Relaxed point defects in Ag2BaGeS4 (I-42m)

Each is one defect in a periodic cell, named by the atoms that it adds and removes. Nearby atoms may have rearranged, and its site needn't be the most stable one. Unless it was free, the lattice is the bulk crystal's, which may come from another functional.

One Ag vacancy (Ag11Ba6Ge6S24, charge -1), loosely relaxed in r2SCAN:
47
Lattice="-6.8302 0 8.1309 -6.8302 0 -8.1309 -3.4151 -10.2453 -4.0655" pbc="T T T"
Ba -10.225 -10.199 -12.151
S -8.927 -8.974 -9.426
Ba -6.894 -6.808 -8.174
S -11.508 -8.972 -6.89
S -8.974 -4.685 -6.883
Ag -13.655 -10.183 -6.3
Ag -6.846 -3.424 -6.247
Ag -10.24 -6.841 -5.881
S -8.128 -8.123 -5.361
S -12.344 -5.539 -5.366
S -5.559 -5.572 -5.325
S -8.108 -1.314 -5.323
Ba -10.259 -10.219 -4.06
Ge -13.671 -6.772 -4.055
Ba -10.224 -3.419 -4.055
Ge -6.786 -0.022 -4.091
Ge -6.823 -6.882 -4.044
Ba -3.444 -3.503 -4.009
S -12.379 -8.103 -2.822
S -5.517 -8.13 -2.775
S -8.11 -5.558 -2.8
S -14.939 -5.504 -2.774
S -5.552 -1.307 -2.763
Ag -10.257 -6.827 -2.267
Ag -3.428 -0.016 -2.258
Ag -6.817 -10.198 -2.166
Ag -13.653 -3.408 -2.127
Ag -6.847 -3.407 -1.59
S -11.521 -4.721 -1.271
S -4.737 -4.696 -1.278
S -8.983 -8.939 -1.247
S -8.966 -2.118 -1.239
S -2.115 -2.1 -1.243
Ge -10.256 -10.236 0.005
Ba -6.779 -6.855 -0.038
Ge -10.262 -3.435 0.011
Ge -3.441 -3.407 -0.033
S -11.546 -8.955 1.283
S -8.937 -4.71 1.27
S -11.537 -2.166 1.298
S -4.669 -2.087 1.303
Ag -6.806 -3.416 1.73
Ag -10.261 -6.829 2.11
Ag -10.253 -0.038 2.498
S -8.119 -8.079 2.797
S -8.132 -1.304 2.814
S -5.524 -1.273 5.341

One Ag vacancy (Ag11Ba6Ge6S24, charge +1), loosely relaxed in r2SCAN:
47
Lattice="-6.8302 0 8.1309 -6.8302 0 -8.1309 -3.4151 -10.2453 -4.0655" pbc="T T T"
S -8.638 -8.8 -9.641
Ge -10.279 -10.081 -8.228
Ba -6.727 -6.762 -7.973
S -11.499 -8.83 -6.907
S -9.065 -4.76 -6.846
Ag -6.834 -10.126 -6.17
Ag -6.955 -3.428 -6.048
Ag -10.487 -6.674 -5.781
S -8.047 -1.175 -5.45
S -8.195 -8.004 -5.35
S -5.547 -5.478 -5.27
S -12.641 -5.473 -4.874
Ba -3.441 -3.403 -4.079
Ba -10.236 -3.342 -4.07
Ge -6.849 -6.807 -4.035
Ge -13.781 -7.15 -3.94
S -5.461 -1.099 -3.002
S -12.255 -8.232 -2.779
S -5.561 -8.115 -2.801
S -8.12 -5.46 -2.797
Ag -6.871 -10.199 -2.346
S -15.53 -6.815 -2.344
Ag -10.182 -6.803 -2.276
Ag -10.143 -0.023 -2.154
Ag -6.758 -3.27 -1.841
Ag -13.54 -3.235 -1.526
S -4.74 -4.635 -1.386
S -8.969 -8.92 -1.28
S -11.563 -4.679 -1.293
S -2.08 -2.205 -1.306
S -8.903 -2.113 -1.249
Ba -6.795 -6.772 -0.093
Ge -10.197 -10.241 -0.013
Ge -3.447 -3.452 -0.044
Ge -10.244 -3.412 -0.007
Ba -6.724 -0.02 -0.026
S -8.963 -4.721 1.25
S -11.556 -2.114 1.228
S -11.508 -8.964 1.28
S -4.663 -2.121 1.27
Ag -10.051 -0.163 1.837
Ag -10.274 -6.812 1.88
Ag -6.8 -3.449 2.057
S -8.052 -8.197 2.619
S -8.051 -1.37 2.853
Ba -10.257 -10.119 4.009
S -5.475 -1.248 5.337
